Relaxed point defects in Cd3TeSe2 (Fdd2)

Each is one defect in a periodic cell, named by the atoms that it adds and removes. Nearby atoms may have rearranged, and its site needn't be the most stable one. Unless it was free, the lattice is the bulk crystal's, which may come from another functional.

Cd in place of one Se atom (Cd37Se23Te12, charge -1, atomic moments summing to 0.5 μB), relaxed in r2SCAN+rVV10:
72
Lattice="0 0 12.4678 -13.231 0 6.2339 0 -13.2311 6.2339" pbc="T T T"
Cd -2.093 -4.26 3.28
Se -2.098 -1.884 4.432
Se -2.235 -6.514 4.719
Te -6.526 -2.165 4.723
Cd -0.036 -6.694 6.204
Cd -4.108 -2.083 6.171
Cd -0.128 -2.067 6.175
Cd -4.416 -6.433 6.251
Cd -8.855 -2.196 6.28
Cd -0.803 -11.028 6.825
Cd -12.824 -0.133 7.711
Te -4.423 -8.748 7.845
Te -0.014 -4.388 7.79
Se -4.358 -4.257 7.77
Se -8.563 -0.061 7.8
Se -4.29 -0.011 7.842
Se -0.051 -8.718 7.906
Te -8.784 -4.518 7.855
Cd -2.141 -12.742 8.787
Cd -6.689 -13.077 9.386
Cd -6.451 -4.394 9.418
Cd -2.293 -4.37 9.426
Cd -6.444 -0.192 9.359
Cd -6.722 -8.794 9.452
Cd -2.15 -8.648 9.514
Cd -11.073 -4.578 9.46
Cd -11.036 -8.993 9.631
Se -6.588 -6.588 10.929
Se -6.701 -10.968 10.99
Te -2.289 -11.009 11.02
Se -11.03 -6.722 11.003
Se -2.219 -6.499 11.013
Se -6.576 -2.26 11.001
Te -10.93 -2.241 11.012
Te -2.071 -2.1 11.052
Te -11.411 -11.249 11.309
Cd -8.794 -6.517 12.417
Cd -8.876 -11.149 12.505
Cd -4.429 -6.714 12.468
Cd -4.596 -11.049 12.618
Cd -4.433 -2.12 12.551
Cd -8.677 -2.186 12.66
Te -8.866 -8.793 14.052
Se -4.47 -8.819 14.069
Te -4.381 -4.452 14.114
Se -8.743 -4.446 14.057
Se -13.202 -0.034 14.101
Se -8.899 -0.001 14.16
Cd -10.694 -13.208 15.584
Cd -2.131 -13.06 15.622
Cd -2.337 -8.672 15.638
Cd -10.902 -4.551 15.574
Cd -11.139 -8.879 15.702
Cd -6.576 -8.729 15.656
Cd -6.683 -4.53 15.699
Cd -11.078 -0.126 15.704
Se -2.334 -10.875 17.114
Se -10.898 -2.391 17.088
Se -11.028 -11.069 17.191
Te -6.76 -11.093 17.152
Se -11.023 -6.671 17.186
Se -6.655 -6.652 17.278
Cd -4.456 -11.064 18.688
Cd -13.217 -6.597 18.684
Cd -13.158 -11.165 18.751
Cd -8.877 -6.844 18.755
Cd -12.894 -2.463 18.844
Cd -8.988 -11.053 18.88
Se -4.571 -13.177 20.278
Te -13.222 -8.851 20.343
Se -8.926 -8.911 20.444
Se -13.208 -4.578 20.384

Cd in place of one Te atom (Cd37Se24Te11, charge +2), relaxed in r2SCAN+rVV10:
72
Lattice="0 0 12.4678 -13.231 0 6.2339 0 -13.2311 6.2339" pbc="T T T"
Cd -2.222 -0.149 3.1
Cd -2.116 -4.464 3.207
Se -2.251 -2.278 4.725
Te -6.616 -2.144 4.711
Se -2.22 -6.596 4.775
Cd -0.025 -7.001 6.113
Cd -0.147 -1.75 6.097
Cd -4.456 -6.519 6.241
Cd -8.913 -2.124 6.294
Cd -0.095 -11.082 6.35
Cd -4.353 -2.124 6.356
Te -4.446 -8.79 7.844
Te -8.831 -4.479 7.814
Se -4.438 -4.366 7.797
Se -13.224 -0.01 7.887
Se -8.827 -0.02 7.869
Cd -6.58 -13.073 9.345
Cd -10.925 -8.767 9.408
Cd -2.154 -8.804 9.4
Cd -11.124 -4.517 9.369
Cd -6.562 -4.445 9.438
Cd -6.632 -0.142 9.353
Cd -6.725 -8.8 9.476
Cd -2.687 -4.501 9.677
Se -6.589 -2.261 10.943
Te -2.129 -2.12 10.91
Te -11.033 -11.079 10.979
Te -2.202 -11.112 10.977
Se -6.612 -10.987 10.965
Se -2.169 -6.663 10.961
Se -11.01 -6.6 11.003
Se -6.582 -6.611 10.961
Te -10.987 -2.19 10.982
Cd -8.717 -11.125 12.539
Cd -4.396 -6.801 12.466
Cd -8.757 -6.521 12.462
Cd 0 -6.449 12.482
Cd -4.464 -2.116 12.511
Cd -4.511 -11.042 12.569
Cd -8.641 -2.116 12.593
Cd -12.119 -4.398 13.279
Te -4.378 -4.475 14.034
Se -8.794 -4.365 14.039
Se -4.434 -13.208 14.096
Se -13.223 -8.884 14.119
Se -4.393 -8.87 14.09
Te -8.811 -8.781 14.077
Te -0.012 -8.728 14.098
Se -0.014 -4.356 14.079
Se -4.396 -0.013 14.082
Cd -11.011 -13.062 15.568
Cd -2.249 -13.03 15.553
Cd -10.964 -0.114 15.576
Cd -11.08 -8.839 15.688
Cd -6.509 -8.753 15.659
Cd -2.305 -8.789 15.709
Cd -6.646 -4.486 15.652
Cd -10.691 -4.457 15.876
Te -6.62 -11.09 17.192
Se -11.021 -11.003 17.218
Se -2.191 -10.975 17.207
Se -11.056 -6.654 17.198
Se -6.627 -6.616 17.197
Se -11.046 -2.231 17.175
Cd -8.818 -6.781 18.679
Cd -13.136 -11.059 18.791
Cd -4.319 -11.118 18.759
Cd -8.896 -11.034 18.809
Cd -13.119 -2.168 18.838
Se -8.788 -13.205 20.329
Se -8.816 -8.852 20.314
Se -13.214 -13.188 20.39

Cd in place of one Te atom (Cd37Se24Te11, charge +4), relaxed in r2SCAN+rVV10:
72
Lattice="0 0 12.4678 -13.231 0 6.2339 0 -13.2311 6.2339" pbc="T T T"
Se -0.051 -0.043 1.695
Cd -2.302 -0.146 3.131
Cd -2.183 -4.456 3.204
Se -2.32 -2.288 4.73
Te -6.687 -2.111 4.746
Se -2.299 -6.588 4.761
Cd -0.123 -7.309 5.917
Cd -0.226 -1.518 5.958
Cd -4.497 -6.543 6.286
Cd -8.975 -2.079 6.348
Cd -0.169 -11.134 6.387
Cd -4.405 -2.125 6.382
Te -8.836 -4.474 7.811
Se -4.46 -4.371 7.797
Se -0.018 -8.921 7.902
Te -4.459 -8.816 7.85
Se -8.837 -0.009 7.932
Cd -11.187 -4.518 9.207
Cd -6.583 -13.064 9.343
Cd -2.192 -8.82 9.409
Cd -6.569 -4.445 9.424
Cd -6.62 -0.132 9.389
Cd -6.696 -8.836 9.505
Cd -2.769 -4.505 9.73
Se -6.544 -6.612 10.935
Se -6.59 -2.277 10.939
Te -11.026 -2.105 10.927
Te -2.157 -2.113 10.903
Te -2.209 -11.113 10.995
Se -6.61 -11.007 10.982
Se -2.184 -6.677 10.958
Se -11.056 -6.6 11.031
Te -11.066 -11.117 11.062
Cd -10.79 -4.403 12.423
Cd -8.694 -11.163 12.539
Cd -4.378 -6.831 12.479
Cd -8.595 -6.707 12.503
Cd -0.036 -6.433 12.47
Cd -4.467 -2.106 12.514
Cd -4.511 -11.064 12.575
Cd -8.561 -1.955 12.588
Te -4.426 -4.482 14.008
Se -4.464 -13.213 14.104
Te -8.833 -8.861 14.142
Se -4.426 -8.891 14.083
Se -8.768 -4.356 14.067
Se -0.111 -4.342 14.054
Se -4.429 -0.014 14.078
Se -0.01 -13.157 14.168
Te -0.053 -8.664 14.152
Cd -11.055 -12.766 15.432
Cd -2.287 -13.03 15.55
Cd -11.008 -0.093 15.577
Cd -11.122 -8.807 15.705
Cd -6.5 -8.781 15.679
Cd -2.382 -8.8 15.722
Cd -6.471 -4.489 15.839
Cd -10.387 -4.431 16.16
Te -6.629 -11.095 17.218
Se -2.209 -10.981 17.204
Se -11.062 -6.652 17.238
Se -6.67 -6.663 17.236
Se -11.076 -2.19 17.199
Se -11.066 -10.942 17.281
Cd -8.845 -6.817 18.737
Cd -4.321 -11.126 18.76
Cd -8.897 -11.012 18.805
Cd -13.169 -2.157 18.83
Cd -13.192 -10.994 18.854
Se -8.823 -13.149 20.372
Se -8.799 -8.866 20.364
Cd -10.945 -8.971 21.801

Cd in place of one Te atom (Cd37Se24Te11, charge -2), relaxed in r2SCAN+rVV10:
72
Lattice="0 0 12.4678 -13.231 0 6.2339 0 -13.2311 6.2339" pbc="T T T"
Cd -2.216 -0.085 3.076
Cd -2.035 -4.431 3.262
Se -2.276 -2.182 4.677
Te -6.714 -2.145 4.696
Se -2.11 -6.607 4.772
Cd -4.332 -6.449 6.203
Cd -0.053 -11.156 6.346
Cd -4.41 -2.166 6.266
Cd -9.004 -2.127 6.335
Cd -0.719 -2.21 6.858
Se -4.481 -4.337 7.804
Se -4.38 -0.001 7.845
Te -4.374 -8.724 7.869
Te -8.849 -4.474 7.882
Se -13.203 -0.078 7.889
Se -8.907 -0.056 7.98
Cd -2.071 -3.857 8.835
Cd -6.65 -13.078 9.323
Cd -10.882 -8.822 9.304
Cd -6.601 -0.148 9.308
Cd -2.034 -8.565 9.423
Cd -6.658 -8.831 9.505
Cd -11.131 -4.475 9.538
Cd -6.533 -4.444 9.47
Cd -11.105 -0.094 9.541
Se -2.056 -6.232 10.644
Te -11.017 -11.134 10.918
Te -2.222 -10.987 10.901
Se -10.906 -6.743 10.89
Se -6.642 -11.032 11.01
Se -6.503 -6.631 10.969
Se -6.687 -2.233 10.955
Te -2.245 -2.062 11.028
Te -11.378 -2.302 11.312
Cd -4.157 -6.647 12.264
Cd -0.006 -6.412 12.323
Cd -8.751 -6.515 12.411
Cd -13.07 -6.873 12.518
Cd -8.842 -2.238 12.53
Cd -8.776 -11.182 12.598
Cd -4.481 -11.046 12.573
Cd -4.586 -2.127 12.56
Se -4.337 -8.763 13.939
Cd -12.872 -4.634 13.911
Te -0.003 -8.691 14.009
Se -8.65 -4.424 14.027
Se -0.032 -13.098 14.135
Se -13.166 -9.017 14.111
Te -8.779 -8.794 14.071
Te -4.306 -4.479 14.062
Se -8.837 -0.046 14.054
Cd -6.421 -8.69 15.579
Cd -10.826 -4.558 15.606
Cd -11.042 -0.231 15.562
Cd -2.209 -12.989 15.66
Cd -11.064 -8.86 15.717
Cd -2.3 -8.699 15.655
Cd -6.6 -4.523 15.654
Te -6.559 -11.051 17.128
Se -10.992 -11.078 17.202
Se -2.178 -10.872 17.224
Se -10.931 -6.691 17.234
Se -6.569 -6.632 17.233
Se -11.043 -2.332 17.16
Cd -13.153 -11.045 18.727
Cd -8.769 -6.793 18.743
Cd -8.852 -11.111 18.762
Cd -4.3 -11.051 18.784
Cd -13.119 -2.225 18.802
Se -4.444 -13.196 20.319
Se -8.709 -8.946 20.289
Se -13.18 -4.403 20.314

Cd in place of one Te atom (Cd37Se24Te11, charge +3, atomic moments summing to 0.5 μB), relaxed in r2SCAN+rVV10:
72
Lattice="0 0 12.4678 -13.231 0 6.2339 0 -13.2311 6.2339" pbc="T T T"
Se -0.021 -0.03 1.674
Cd -2.261 -0.145 3.116
Cd -2.141 -4.454 3.195
Se -2.284 -2.283 4.727
Te -6.646 -2.124 4.721
Se -2.242 -6.579 4.772
Cd -0.056 -7.136 6.026
Cd -0.19 -1.642 6.041
Cd -4.468 -6.53 6.26
Cd -8.946 -2.12 6.298
Cd -0.124 -11.103 6.373
Cd -4.381 -2.118 6.368
Te -4.453 -8.803 7.844
Te -8.818 -4.48 7.807
Se -4.44 -4.365 7.791
Se -0.003 -8.896 7.897
Se -8.856 -0.041 7.902
Cd -6.588 -13.062 9.345
Cd -11.129 -4.514 9.29
Cd -10.946 -8.822 9.403
Cd -2.177 -8.805 9.407
Cd -6.552 -4.446 9.43
Cd -6.64 -0.129 9.359
Cd -6.72 -8.831 9.477
Cd -2.734 -4.495 9.711
Se -6.54 -6.622 10.933
Se -6.575 -2.262 10.93
Te -2.144 -2.108 10.909
Te -11.049 -11.083 11.014
Te -2.209 -11.106 10.986
Se -6.628 -10.997 10.982
Se -2.17 -6.663 10.962
Se -11.004 -6.553 11.043
Te -10.998 -2.214 11.01
Cd -4.377 -6.811 12.478
Cd -8.652 -6.602 12.461
Cd -0.004 -6.437 12.471
Cd -4.463 -2.109 12.518
Cd -8.723 -11.15 12.558
Cd -4.517 -11.042 12.568
Cd -8.581 -2.055 12.587
Cd -11.435 -4.454 12.923
Te -4.41 -4.475 14.031
Se -8.776 -4.37 14.007
Se -4.455 -13.202 14.096
Se -4.404 -8.876 14.094
Te -8.823 -8.81 14.102
Te -0.031 -8.69 14.124
Se -0.043 -4.348 14.069
Se -4.416 -0.009 14.084
Se -0.002 -13.172 14.169
Cd -11.045 -12.977 15.546
Cd -2.279 -13.02 15.556
Cd -10.985 -0.098 15.578
Cd -11.096 -8.842 15.701
Cd -6.508 -8.767 15.667
Cd -2.334 -8.786 15.721
Cd -6.606 -4.487 15.729
Cd -10.633 -4.449 15.921
Te -6.635 -11.091 17.207
Se -2.198 -10.972 17.212
Se -11.057 -6.65 17.196
Se -6.64 -6.637 17.212
Se -11.066 -2.222 17.166
Se -11.045 -10.991 17.254
Cd -8.83 -6.791 18.69
Cd -4.326 -11.124 18.756
Cd -13.167 -11.028 18.826
Cd -8.902 -11.021 18.82
Cd -13.14 -2.163 18.829
Se -8.807 -13.189 20.345
Se -8.828 -8.844 20.341

Cd in place of one Te atom (Cd37Se24Te11, charge -1, atomic moments summing to 0.5 μB), relaxed in r2SCAN+rVV10:
72
Lattice="0 0 12.4678 -13.231 0 6.2339 0 -13.2311 6.2339" pbc="T T T"
Cd -2.215 -0.078 3.069
Cd -2.037 -4.422 3.259
Se -2.288 -2.177 4.67
Te -6.715 -2.139 4.687
Se -2.086 -6.589 4.796
Cd -4.334 -6.453 6.211
Cd -0.055 -11.148 6.343
Cd -4.419 -2.153 6.264
Cd -9.004 -2.144 6.313
Cd -0.728 -2.213 6.836
Se -4.482 -4.33 7.795
Te -4.381 -8.728 7.866
Te -8.851 -4.473 7.883
Se -13.196 -0.073 7.884
Se -8.915 -0.077 7.967
Cd -2.084 -3.845 8.834
Cd -6.648 -13.067 9.324
Cd -10.891 -8.822 9.308
Cd -6.612 -0.152 9.307
Cd -2.054 -8.571 9.437
Cd -6.661 -8.826 9.506
Cd -11.132 -4.457 9.529
Cd -6.531 -4.445 9.467
Cd -11.105 -0.095 9.545
Se -2.055 -6.229 10.638
Te -11.015 -11.135 10.924
Te -2.22 -10.991 10.908
Se -10.9 -6.725 10.89
Se -6.637 -11.022 11.016
Se -6.506 -6.627 10.972
Se -6.684 -2.238 10.955
Te -2.248 -2.055 11.02
Te -11.388 -2.304 11.319
Cd -4.154 -6.647 12.259
Cd -0.024 -6.41 12.332
Cd -8.745 -6.517 12.422
Cd -13.03 -6.92 12.495
Cd -8.843 -2.222 12.522
Cd -8.772 -11.189 12.601
Cd -4.479 -11.034 12.581
Cd -4.584 -2.126 12.561
Cd -12.858 -4.636 13.924
Se -4.321 -8.752 13.958
Te -0.002 -8.693 14.007
Se -8.651 -4.416 14.024
Se -4.389 -13.225 14.08
Se -0.039 -13.115 14.137
Se -13.173 -9.003 14.122
Te -8.779 -8.797 14.069
Te -4.305 -4.484 14.06
Se -8.837 -0.038 14.055
Cd -6.421 -8.695 15.577
Cd -10.773 -4.616 15.63
Cd -11.042 -0.225 15.559
Cd -2.217 -12.98 15.657
Cd -11.056 -8.868 15.714
Cd -2.277 -8.697 15.669
Cd -6.593 -4.517 15.653
Te -6.57 -11.057 17.125
Se -11.055 -2.357 17.131
Se -10.998 -11.079 17.202
Se -2.183 -10.868 17.229
Se -6.561 -6.631 17.227
Se -10.937 -6.715 17.256
Cd -13.153 -11.059 18.732
Cd -8.753 -6.787 18.747
Cd -8.858 -11.104 18.763
Cd -4.313 -11.057 18.78
Cd -13.129 -2.221 18.792
Se -4.444 -13.197 20.319
Se -8.717 -8.937 20.294
Se -13.184 -4.394 20.312

One interstitial Cd atom (Cd73Se48Te24, charge +2), relaxed in r2SCAN+rVV10:
145
Lattice="-8.8207 -13.2311 6.2339 -8.8207 13.2311 -6.2339 4.4103 -13.2311 -12.4678" pbc="T T T"
Se -4.476 -0.009 -17.125
Cd -6.656 -0.174 -15.596
Cd -2.318 -4.518 -15.52
Cd -6.519 -4.431 -15.494
Se -6.596 -6.616 -13.965
Se -2.196 -6.625 -13.952
Se -6.626 -2.255 -13.969
Te -6.609 2.143 -14.01
Te -2.198 -2.203 -13.922
Cd -8.724 -11.13 -12.583
Cd -8.817 -6.245 -12.626
Cd -4.388 -6.753 -12.479
Cd 0.003 -6.461 -12.479
Cd -4.473 -11.054 -12.381
Cd 0.099 -11.1 -12.412
Cd -8.724 -2.14 -12.351
Cd -4.535 -2.149 -12.378
Cd -4.438 2.127 -12.287
Se -4.385 -13.219 -10.854
Se -0.006 -13.227 -10.855
Se -4.385 -8.871 -10.872
Te -0.005 -8.761 -10.872
Te -8.821 -8.703 -10.92
Se -8.816 -13.24 -10.829
Te -4.396 -4.484 -10.847
Se -8.822 -4.345 -10.836
Se -8.815 0.017 -10.828
Se -4.399 -0.028 -10.819
Cd -11.194 -13.248 -9.36
Cd -2.181 -13.092 -9.361
Cd -2.298 -17.701 -9.298
Cd -6.503 -13.469 -9.339
Cd -8.829 -11.02 -9.301
Cd -11.227 -8.657 -9.267
Cd 2.282 -8.72 -9.286
Cd -6.434 -8.643 -9.282
Cd -6.693 -4.463 -9.271
Cd -2.207 -0.159 -9.321
Cd -11.012 -0.144 -9.33
Cd -6.613 0.15 -9.334
Cd -6.498 -17.684 -9.242
Cd -2.281 -8.76 -9.248
Cd -10.943 -4.414 -9.237
Cd -2.101 -4.444 -9.233
Cd -6.71 4.447 -9.23
Se -11.039 -10.979 -7.761
Se -2.162 -10.974 -7.763
Se -6.618 -19.845 -7.729
Se -2.214 -19.844 -7.731
Se -6.611 -15.504 -7.71
Te -2.189 -15.373 -7.739
Te -6.541 -11.075 -7.662
Se -11.018 -6.584 -7.701
Se -6.625 -6.59 -7.697
Se -2.198 -6.614 -7.719
Se -2.207 -2.262 -7.732
Se -11.026 -2.244 -7.726
Te -6.601 -2.14 -7.725
Te -11.028 2.153 -7.732
Se -6.604 2.256 -7.739
Se -6.606 6.623 -7.722
Cd -4.421 -19.968 -6.257
Cd -8.819 6.769 -6.252
Cd -4.533 -24.282 -6.151
Cd -4.475 -15.374 -6.153
Cd 0.007 -6.767 -6.237
Cd -8.818 -6.731 -6.215
Cd -13.251 -6.44 -6.241
Cd -4.394 -6.443 -6.246
Cd -8.909 -2.123 -6.156
Cd -8.717 2.135 -6.159
Cd -8.758 11.028 -6.159
Cd -8.708 -15.421 -6.094
Cd -0.06 -11.048 -6.113
Cd -13.135 -2.169 -6.118
Cd -4.304 -2.173 -6.112
Cd -4.504 2.172 -6.122
Cd -8.933 -11.055 -5.966
Cd -4.075 -11.096 -5.999
Se -4.437 -22.089 -4.656
Te -4.404 -17.707 -4.614
Se -8.821 -17.608 -4.616
Se -8.814 -13.258 -4.575
Se -4.409 -13.252 -4.584
Se 0.011 -8.863 -4.618
Se -8.814 -8.829 -4.601
Te -13.216 -8.73 -4.615
Te -4.42 -8.724 -4.605
Te -8.811 -4.454 -4.602
Te 0.006 -4.474 -4.632
Se -13.233 -4.358 -4.614
Se -4.415 -4.368 -4.62
Se -13.23 0.006 -4.608
Se -8.809 0.005 -4.608
Se -4.406 0.003 -4.611
Se -4.399 4.368 -4.627
Te -8.81 4.484 -4.629
Se -8.824 8.866 -4.628
Cd -15.444 -0.159 -3.161
Cd -11.015 0.157 -3.163
Cd -6.603 -13.079 -3.088
Cd -2.296 -4.495 -3.055
Cd -6.608 -0.156 -3.136
Cd -2.199 0.157 -3.143
Cd -6.508 4.485 -3.053
Cd -6.71 -17.717 -3.038
Cd -6.707 -8.786 -2.973
Cd -10.928 -8.738 -3.008
Cd -2.093 -8.734 -3.024
Cd -15.35 -4.452 -3.022
Cd -11.122 -4.485 -3.042
Cd -6.508 -4.443 -2.998
Cd -11.113 4.461 -3.048
Se -6.617 -19.845 -1.485
Te -6.601 -15.379 -1.502
Te -11.029 -11.088 -1.502
Se -6.607 -10.978 -1.496
Se -11.025 -6.599 -1.475
Se -6.61 -6.609 -1.48
Se -2.204 -6.606 -1.481
Se -15.463 -2.24 -1.52
Se -6.617 -2.246 -1.51
Te -10.997 -2.115 -1.511
Te -2.213 -2.14 -1.535
Te -15.488 2.147 -1.547
Te -6.61 2.139 -1.523
Se -10.973 2.264 -1.54
Se -2.207 2.256 -1.526
Cd -13.227 -6.776 -0.011
Cd -4.403 -6.756 -0.007
Cd -8.818 -6.459 -0.01
Cd -13.325 -2.266 -0.025
Cd -8.911 -15.362 0.069
Cd -8.724 -11.099 0.073
Cd -4.501 -11.053 0.112
Cd -8.704 -2.179 0.105
Cd -4.502 -2.127 0.057
Se -8.822 -13.23 1.617
Se -4.403 -8.858 1.605
Te -8.827 -8.751 1.603
Te -13.223 -4.484 1.639
Te -4.402 -4.463 1.608
Se -8.823 -4.359 1.608
Cd -11.117 -8.78 3.212
Cd -6.519 -8.728 3.155

One Cd vacancy (Cd71Se48Te24, charge -2), relaxed in r2SCAN+rVV10:
143
Lattice="-8.8207 -13.2311 6.2339 -8.8207 13.2311 -6.2339 4.4103 -13.2311 -12.4678" pbc="T T T"
Se -4.413 0.004 -17.04
Cd -2.302 -4.454 -15.484
Cd -6.513 -4.4 -15.451
Cd -6.617 0.02 -15.469
Se -6.62 -6.608 -13.957
Se -6.601 -2.219 -13.968
Te -2.225 -2.108 -13.972
Se -2.2 -6.613 -13.941
Te -6.284 2.123 -13.714
Cd -4.412 -6.742 -12.461
Cd -8.827 -6.472 -12.458
Cd -8.73 -11.097 -12.379
Cd 0.098 -11.094 -12.37
Cd 0.003 -6.481 -12.443
Cd -4.509 -11.054 -12.347
Cd -8.694 -2.146 -12.345
Cd -4.513 -1.978 -12.312
Se -4.392 0.249 -11.009
Se -8.83 -4.361 -10.852
Te -4.411 -4.428 -10.874
Se -8.843 -13.221 -10.816
Se -4.415 -13.228 -10.825
Se 0.021 -13.219 -10.804
Se -4.409 -8.857 -10.848
Te -8.853 -8.761 -10.831
Te 0.036 -8.766 -10.809
Se -8.794 0.026 -10.842
Cd -2.357 -0.149 -9.451
Cd -6.473 0.164 -9.461
Cd -10.995 -0.152 -9.391
Cd -6.553 4.449 -9.354
Cd -2.304 -17.72 -9.277
Cd -6.635 -13.361 -9.341
Cd -2.194 -13.073 -9.345
Cd -11.031 -12.943 -9.273
Cd -6.534 -8.761 -9.268
Cd -6.704 -4.481 -9.276
Cd -6.527 -17.671 -9.232
Cd -2.289 -8.799 -9.234
Cd -10.93 -4.48 -9.215
Cd -2.126 -4.438 -9.241
Cd -11.126 -8.919 -9.141
Cd 2.316 -8.917 -9.141
Se -2.222 -2.228 -7.758
Te -6.605 -2.112 -7.769
Te -11.025 2.141 -7.751
Se -6.6 2.256 -7.771
Se -2.211 -19.852 -7.717
Se -6.613 -19.849 -7.714
Se -6.632 -15.477 -7.731
Te -2.192 -15.379 -7.733
Te -6.663 -11.085 -7.703
Se -2.174 -10.982 -7.72
Se -11.052 -6.639 -7.714
Se -6.625 -6.616 -7.715
Se -2.202 -6.615 -7.716
Se -11.031 -2.248 -7.749
Se -6.611 6.599 -7.749
Se -11.299 -10.992 -7.587
Cd -8.806 6.77 -6.256
Cd -4.409 -20.029 -6.208
Cd -4.508 -15.365 -6.157
Cd -9.095 -11.059 -6.217
Cd -4.313 -11.105 -6.174
Cd 0.069 -11.06 -6.244
Cd -8.849 -6.797 -6.246
Cd 0.029 -6.8 -6.243
Cd -4.417 -6.47 -6.243
Cd -8.905 -2.125 -6.183
Cd -8.693 2.13 -6.2
Cd -4.501 2.176 -6.16
Cd -4.506 -24.289 -6.082
Cd -8.763 -15.379 -6.117
Cd -13.24 -6.619 -6.119
Cd -13.141 -2.196 -6.137
Cd -4.323 -2.171 -6.139
Cd -8.722 11.088 -6.089
Te -13.241 -9.063 -4.846
Se -4.412 -22.102 -4.588
Te -4.404 -17.71 -4.617
Se -8.826 -17.592 -4.615
Se -8.865 -13.206 -4.611
Se -4.411 -13.231 -4.6
Se -8.852 -8.887 -4.628
Se 0.036 -8.89 -4.628
Te -4.416 -8.761 -4.615
Te -8.816 -4.472 -4.635
Te 0.012 -4.473 -4.64
Se -13.24 -4.388 -4.634
Se -4.416 -4.363 -4.619
Se -13.231 -0.008 -4.617
Se -8.82 0.008 -4.61
Se -4.413 0.005 -4.607
Se -4.408 4.368 -4.626
Te -8.822 4.47 -4.632
Se -8.822 8.859 -4.623
Cd -6.655 -13.081 -3.167
Cd -11.089 -8.744 -3.165
Cd -2.072 -8.748 -3.077
Cd -11.131 -4.492 -3.054
Cd -2.287 -4.483 -3.051
Cd -15.439 -0.148 -3.129
Cd -6.619 -0.145 -3.125
Cd -11.023 0.153 -3.132
Cd -2.202 0.152 -3.126
Cd -6.713 -17.766 -3.023
Cd -6.75 -8.798 -3.042
Cd -15.336 -4.444 -3.008
Cd -6.53 -4.437 -3.008
Cd -11.116 4.453 -3.013
Cd -6.519 4.496 -3.041
Se -6.595 -19.881 -1.479
Te -6.611 -15.375 -1.528
Te -11.041 -11.085 -1.545
Se -6.613 -10.987 -1.518
Se -11.038 -6.638 -1.52
Se -6.621 -6.623 -1.5
Se -2.2 -6.62 -1.495
Se -15.445 -2.246 -1.501
Se -6.613 -2.242 -1.491
Te -11.024 -2.141 -1.505
Te -2.192 -2.142 -1.499
Te -15.448 2.141 -1.501
Te -6.619 2.146 -1.496
Se -2.198 2.248 -1.497
Se -11.026 2.253 -1.505
Cd -8.926 -15.358 0.045
Cd -8.753 -11.108 0.035
Cd -13.231 -6.761 -0.026
Cd -4.407 -6.762 -0.022
Cd -8.847 -6.477 -0.035
Cd -4.503 -11.064 0.085
Cd -8.73 -2.168 0.118
Cd -13.333 -2.112 0.087
Cd -4.493 -2.107 0.098
Se -8.82 -13.232 1.623
Se -4.405 -8.868 1.602
Te -8.829 -8.765 1.602
Te -13.23 -4.474 1.61
Te -4.4 -4.474 1.614
Se -8.832 -4.379 1.604
Cd -11.124 -8.79 3.228
Cd -6.522 -8.749 3.184
